Relaxed structures: R-3m Sr3P2O8(0001) on Fd-3m Si(110)

4 cells of Sr3P2O8(0001) on 5 of Si(110), with [1-210] along [001]; the film is strained by +3.4% and +1.3% in the plane and −1.0% along its normal. The learned potential PET-MAD placed the film on the substrate, for up to three pairs of terminations. DFT then relaxed up to 6 Å on each side of the interface, with the rest of the substrate held and the rest of the film rigid, and the same atoms of each slab alone.

The interface (10 H, 96 O, 24 P, 120 Si and 36 Sr atoms), relaxed in r2SCAN+rVV10:
286
Lattice="0 5.431 0 -19.2015 0 0 0 0 57.6" pbc="T T F"
H -19.193 2.223 7.278
H -15.353 2.223 7.278
H -11.513 2.223 7.278
H -7.673 2.223 7.278
H -3.832 2.223 7.278
H -17.27 4.58 7.278
H -13.43 4.58 7.278
H -9.589 4.58 7.278
H -5.749 4.58 7.278
H -1.909 4.58 7.278
Si -17.274 0.02 8.493
Si -13.434 0.02 8.493
Si -9.593 0.02 8.493
Si -5.753 0.02 8.493
Si -1.913 0.02 8.493
Si -19.193 1.355 8.494
Si -15.353 1.355 8.494
Si -11.513 1.355 8.494
Si -7.672 1.355 8.494
Si -3.832 1.355 8.494
Si -19.196 2.723 10.394
Si -15.355 2.723 10.394
Si -11.515 2.723 10.394
Si -7.675 2.723 10.394
Si -3.834 2.723 10.394
Si -17.275 4.077 10.392
Si -13.434 4.077 10.392
Si -9.594 4.077 10.392
Si -5.754 4.077 10.392
Si -1.913 4.077 10.392
Si -17.279 0.004 12.307
Si -13.439 0.004 12.307
Si -9.598 0.004 12.307
Si -5.758 0.004 12.307
Si -1.918 0.004 12.307
Si -19.198 1.359 12.306
Si -15.357 1.359 12.306
Si -11.517 1.359 12.306
Si -7.677 1.359 12.306
Si -3.836 1.359 12.306
Si -15.361 2.716 14.221
Si -11.521 2.716 14.221
Si -7.681 2.716 14.221
Si -3.84 2.716 14.221
Si 0 2.716 14.221
Si -17.281 4.073 14.221
Si -13.441 4.073 14.221
Si -9.601 4.073 14.221
Si -5.76 4.073 14.221
Si -1.92 4.073 14.221
Si -17.281 0 16.141
Si -13.441 0 16.141
Si -9.601 0 16.141
Si -5.76 0 16.141
Si -1.92 0 16.141
Si -15.361 1.358 16.141
Si -11.521 1.358 16.141
Si -7.681 1.358 16.141
Si -3.84 1.358 16.141
Si 0 1.358 16.141
Si -15.361 2.716 18.061
Si -11.521 2.716 18.061
Si -7.681 2.716 18.061
Si -3.84 2.716 18.061
Si 0 2.716 18.061
Si -17.281 4.073 18.061
Si -13.441 4.073 18.061
Si -9.601 4.073 18.061
Si -5.76 4.073 18.061
Si -1.92 4.073 18.061
Si -17.281 0 19.981
Si -13.441 0 19.981
Si -9.601 0 19.981
Si -5.76 0 19.981
Si -1.92 0 19.981
Si -15.361 1.358 19.981
Si -11.521 1.358 19.981
Si -7.681 1.358 19.981
Si -3.84 1.358 19.981
Si 0 1.358 19.981
Si -15.361 2.716 21.901
Si -11.521 2.716 21.901
Si -7.681 2.716 21.901
Si -3.84 2.716 21.901
Si 0 2.716 21.901
Si -17.281 4.073 21.901
Si -13.441 4.073 21.901
Si -9.601 4.073 21.901
Si -5.76 4.073 21.901
Si -1.92 4.073 21.901
Si -17.281 0 23.822
Si -13.441 0 23.822
Si -9.601 0 23.822
Si -5.76 0 23.822
Si -1.92 0 23.822
Si -15.361 1.358 23.822
Si -11.521 1.358 23.822
Si -7.681 1.358 23.822
Si -3.84 1.358 23.822
Si 0 1.358 23.822
Si -15.372 2.695 25.742
Si -11.523 2.728 25.744
Si -7.678 2.726 25.749
Si -17.279 4.062 25.749
Si -5.77 4.093 25.742
Si -1.921 4.061 25.744
Si -19.193 2.695 25.762
Si -3.857 2.72 25.751
Si -13.46 4.068 25.751
Si -9.592 4.092 25.761
Si -1.944 0.052 27.641
Si -11.544 1.303 27.638
Si -5.779 0.039 27.679
Si -9.545 0.08 27.68
Si -19.146 1.276 27.681
Si -15.382 1.317 27.68
Si -3.852 1.409 27.7
Si -7.649 1.486 27.742
Si -17.251 5.301 27.743
Si -13.454 5.38 27.698
Si -11.72 3.084 29.095
Si -2.12 3.698 29.094
Si -15.432 3.102 29.168
Si -5.83 3.686 29.167
Si -19.161 2.957 29.281
Si -9.56 3.827 29.274
Si -3.963 2.453 29.82
Si -13.562 4.332 29.815
Si -7.712 2.546 29.907
Si -17.313 4.243 29.909
Sr -17.121 0.703 32.641
Sr -7.518 0.672 32.642
Sr -12.311 3.359 32.684
Sr -2.712 3.454 32.682
O -14.696 1.901 32.892
O -0.258 2.186 32.867
O -9.874 4.613 32.869
O -5.08 4.897 32.897
O -9.838 2.105 33.033
O -0.253 4.694 33.031
O -12.481 0.723 33.14
O -2.88 0.672 33.14
O -5.043 1.979 33.053
O -17.277 3.418 33.108
O -7.677 3.407 33.106
O -14.628 4.821 33.059
P -18.765 3.406 33.53
P -9.164 3.401 33.531
P -13.972 0.697 33.551
P -4.37 0.682 33.551
Sr -10.66 0.589 34.937
O -17.241 0.696 34.928
O -7.638 0.69 34.929
Sr -1.059 0.786 34.937
Sr -15.466 3.322 34.94
O -2.829 3.31 34.947
O -12.427 3.509 34.949
Sr -5.865 3.481 34.94
O -4.518 0.56 35.083
O -14.12 0.826 35.082
O -18.911 3.284 35.06
O -9.307 3.524 35.061
P -17.179 0.673 36.46
P -7.578 0.705 36.461
P -12.372 3.421 36.477
P -2.772 3.389 36.476
O -6.836 1.979 36.932
O -11.637 2.132 36.911
O -2.037 4.676 36.916
O -16.437 4.828 36.925
O -18.641 0.662 36.987
O -9.04 0.714 36.987
O -16.442 1.939 36.96
O -2.023 2.135 36.99
O -13.836 3.413 36.998
O -4.236 3.395 36.998
O -11.624 4.673 36.997
O -6.84 4.868 36.955
Sr -13.961 0.688 37.49
Sr -4.36 0.688 37.49
Sr -18.761 3.403 37.49
Sr -9.16 3.403 37.49
Sr -10.781 0.692 39.007
Sr -1.18 0.692 39.007
Sr -15.581 3.407 39.007
Sr -5.98 3.407 39.007
O -13.097 2.138 39.547
O -3.497 2.138 39.547
O -17.898 4.854 39.547
O -8.297 4.854 39.547
O -15.703 0.681 39.566
O -6.102 0.681 39.566
O -17.911 1.957 39.552
O -8.311 1.957 39.552
O -10.903 3.397 39.566
O -1.302 3.397 39.566
O -13.111 4.673 39.552
O -3.51 4.673 39.552
P -17.175 0.691 40.07
P -7.574 0.691 40.07
P -12.374 3.407 40.07
P -2.773 3.407 40.07
O -10.743 0.683 41.41
O -1.143 0.683 41.41
O -15.544 3.399 41.41
O -5.943 3.399 41.41
Sr -13.973 0.691 41.505
Sr -4.372 0.691 41.505
Sr -18.773 3.406 41.505
Sr -9.173 3.406 41.505
O -17.189 0.692 41.599
O -7.589 0.692 41.599
O -12.389 3.408 41.599
O -2.788 3.408 41.599
P -10.764 0.688 42.939
P -1.163 0.688 42.939
P -15.564 3.403 42.939
P -5.963 3.403 42.939
O -12.236 0.699 43.44
O -2.635 0.699 43.44
O -17.036 3.415 43.44
O -7.436 3.415 43.44
O -10.041 1.955 43.462
O -0.44 1.955 43.462
O -14.829 2.137 43.461
O -5.229 2.137 43.461
O -14.841 4.671 43.462
O -5.24 4.671 43.462
O -10.029 4.853 43.461
O -0.428 4.853 43.461
Sr -17.161 0.688 44.004
Sr -7.56 0.688 44.004
Sr -12.361 3.403 44.004
Sr -2.76 3.403 44.004
Sr -13.981 0.692 45.52
Sr -4.38 0.692 45.52
Sr -18.781 3.407 45.52
Sr -9.181 3.407 45.52
O -11.513 1.962 46.049
O -1.912 1.962 46.049
O -16.315 2.138 46.039
O -6.715 2.138 46.039
O -16.313 4.677 46.049
O -6.712 4.677 46.049
O -11.515 4.853 46.039
O -1.914 4.853 46.039
O -18.91 0.688 46.057
O -9.31 0.688 46.057
O -14.11 3.404 46.057
O -4.509 3.404 46.057
P -10.782 0.69 46.544
P -1.181 0.69 46.544
P -15.582 3.405 46.544
P -5.982 3.405 46.544
O -13.928 0.673 47.914
O -4.327 0.673 47.914
O -18.728 3.388 47.914
O -9.127 3.388 47.914
Sr -17.194 0.701 48.076
O -10.794 0.68 48.077
Sr -7.593 0.701 48.076
O -1.194 0.68 48.077
O -15.595 3.396 48.077
Sr -12.393 3.416 48.076
O -5.994 3.396 48.077
Sr -2.793 3.416 48.076
P -13.97 0.688 49.455
P -4.369 0.688 49.455
P -18.77 3.404 49.455
P -9.169 3.404 49.455
O -15.437 0.681 49.953
O -5.837 0.681 49.953
O -13.268 1.957 49.991
O -3.667 1.957 49.991
O -18.047 2.155 50.01
O -8.446 2.155 50.01
O -10.637 3.396 49.953
O -1.036 3.396 49.953
O -18.068 4.673 49.991
O -8.467 4.673 49.991
O -13.246 4.87 50.01
O -3.646 4.87 50.01
Sr -10.771 0.689 50.348
Sr -1.171 0.689 50.348
Sr -15.572 3.404 50.348
Sr -5.971 3.404 50.348

The strained slab of R-3m Sr3P2O8(0001) alone (96 O, 24 P and 36 Sr atoms), relaxed in r2SCAN+rVV10:
156
Lattice="0 5.431 0 -19.2015 0 0 0 0 30.72" pbc="T T F"
Sr -17.169 0.701 6.516
Sr -7.562 0.688 6.516
Sr -12.362 3.407 6.515
Sr -2.767 3.412 6.516
O -14.761 1.894 6.833
O -5.144 1.908 6.827
O -9.811 2.104 6.84
O -0.214 2.106 6.846
O -9.952 4.616 6.833
O -0.351 4.619 6.827
O -14.603 4.813 6.84
O -5.02 4.825 6.846
O -12.507 0.77 6.952
O -2.906 0.756 6.952
O -17.308 3.478 6.952
O -7.706 3.479 6.951
P -13.986 0.683 7.405
P -4.385 0.69 7.406
P -18.787 3.405 7.405
P -9.184 3.401 7.405
O -17.222 0.699 8.785
Sr -10.704 0.686 8.795
O -7.618 0.704 8.785
Sr -1.103 0.678 8.796
Sr -15.503 3.401 8.795
O -12.419 3.412 8.785
Sr -5.905 3.393 8.796
O -2.82 3.419 8.785
O -14.091 0.684 8.942
O -4.491 0.701 8.942
O -18.894 3.415 8.942
O -9.29 3.403 8.942
P -17.184 0.691 10.319
P -7.583 0.691 10.319
P -12.383 3.405 10.319
P -2.783 3.407 10.319
O -18.649 0.69 10.832
O -9.049 0.688 10.831
O -16.446 1.96 10.809
O -6.845 1.958 10.812
O -11.645 2.133 10.801
O -2.046 2.133 10.797
O -13.849 3.403 10.831
O -4.249 3.405 10.832
O -11.645 4.675 10.809
O -2.045 4.675 10.811
O -16.447 4.849 10.8
O -6.846 4.848 10.798
Sr -13.975 0.688 11.347
Sr -4.374 0.688 11.347
Sr -18.775 3.404 11.347
Sr -9.175 3.404 11.347
Sr -10.795 0.692 12.863
Sr -1.194 0.692 12.863
Sr -15.595 3.408 12.863
Sr -5.994 3.408 12.863
O -15.717 0.681 13.422
O -6.116 0.681 13.422
O -17.925 1.958 13.408
O -8.325 1.958 13.408
O -13.111 2.139 13.403
O -3.511 2.139 13.403
O -10.917 3.397 13.422
O -1.316 3.397 13.422
O -13.125 4.673 13.408
O -3.524 4.673 13.408
O -17.912 4.854 13.403
O -8.311 4.854 13.403
P -17.189 0.692 13.925
P -7.588 0.692 13.925
P -12.388 3.407 13.925
P -2.788 3.407 13.925
O -10.757 0.683 15.266
O -1.157 0.683 15.266
O -15.558 3.399 15.266
O -5.957 3.399 15.266
Sr -13.987 0.691 15.36
Sr -4.386 0.691 15.36
Sr -18.788 3.407 15.36
Sr -9.187 3.407 15.36
O -17.204 0.693 15.455
O -7.603 0.693 15.455
O -12.403 3.408 15.455
O -2.803 3.408 15.455
P -10.778 0.688 16.795
P -1.177 0.688 16.795
P -15.578 3.403 16.795
P -5.978 3.403 16.795
O -12.25 0.699 17.295
O -2.649 0.699 17.295
O -10.055 1.956 17.318
O -0.454 1.956 17.318
O -14.844 2.138 17.317
O -5.243 2.138 17.317
O -17.05 3.415 17.295
O -7.45 3.415 17.295
O -14.855 4.671 17.318
O -5.255 4.671 17.318
O -10.043 4.853 17.317
O -0.443 4.853 17.317
Sr -17.175 0.688 17.859
Sr -7.574 0.688 17.859
Sr -12.375 3.404 17.859
Sr -2.774 3.404 17.859
Sr -13.995 0.692 19.375
Sr -4.394 0.692 19.375
Sr -18.796 3.408 19.375
Sr -9.195 3.408 19.375
O -18.924 0.689 19.913
O -9.324 0.689 19.913
O -11.527 1.962 19.905
O -1.926 1.962 19.905
O -16.329 2.138 19.895
O -6.729 2.138 19.895
O -14.124 3.404 19.913
O -4.523 3.404 19.913
O -16.327 4.677 19.905
O -6.726 4.677 19.905
O -11.529 4.854 19.895
O -1.928 4.854 19.895
P -10.796 0.69 20.4
P -1.196 0.69 20.4
P -15.597 3.405 20.4
P -5.996 3.405 20.4
O -13.942 0.673 21.77
O -4.341 0.673 21.77
O -18.742 3.389 21.77
O -9.141 3.389 21.77
Sr -17.208 0.701 21.932
O -10.809 0.681 21.933
Sr -7.607 0.701 21.932
O -1.208 0.681 21.933
O -15.609 3.396 21.933
Sr -12.408 3.417 21.932
O -6.008 3.396 21.933
Sr -2.807 3.417 21.932
P -13.984 0.689 23.311
P -4.383 0.689 23.311
P -18.784 3.404 23.311
P -9.184 3.404 23.311
O -15.451 0.681 23.809
O -5.851 0.681 23.809
O -13.282 1.957 23.847
O -3.681 1.957 23.847
O -10.651 3.397 23.809
O -1.05 3.397 23.809
O -18.082 4.673 23.847
O -8.482 4.673 23.847
O -18.061 2.155 23.866
O -8.46 2.155 23.866
O -13.261 4.871 23.866
O -3.66 4.871 23.866
Sr -10.785 0.689 24.204
Sr -1.185 0.689 24.204
Sr -15.586 3.405 24.204
Sr -5.985 3.405 24.204
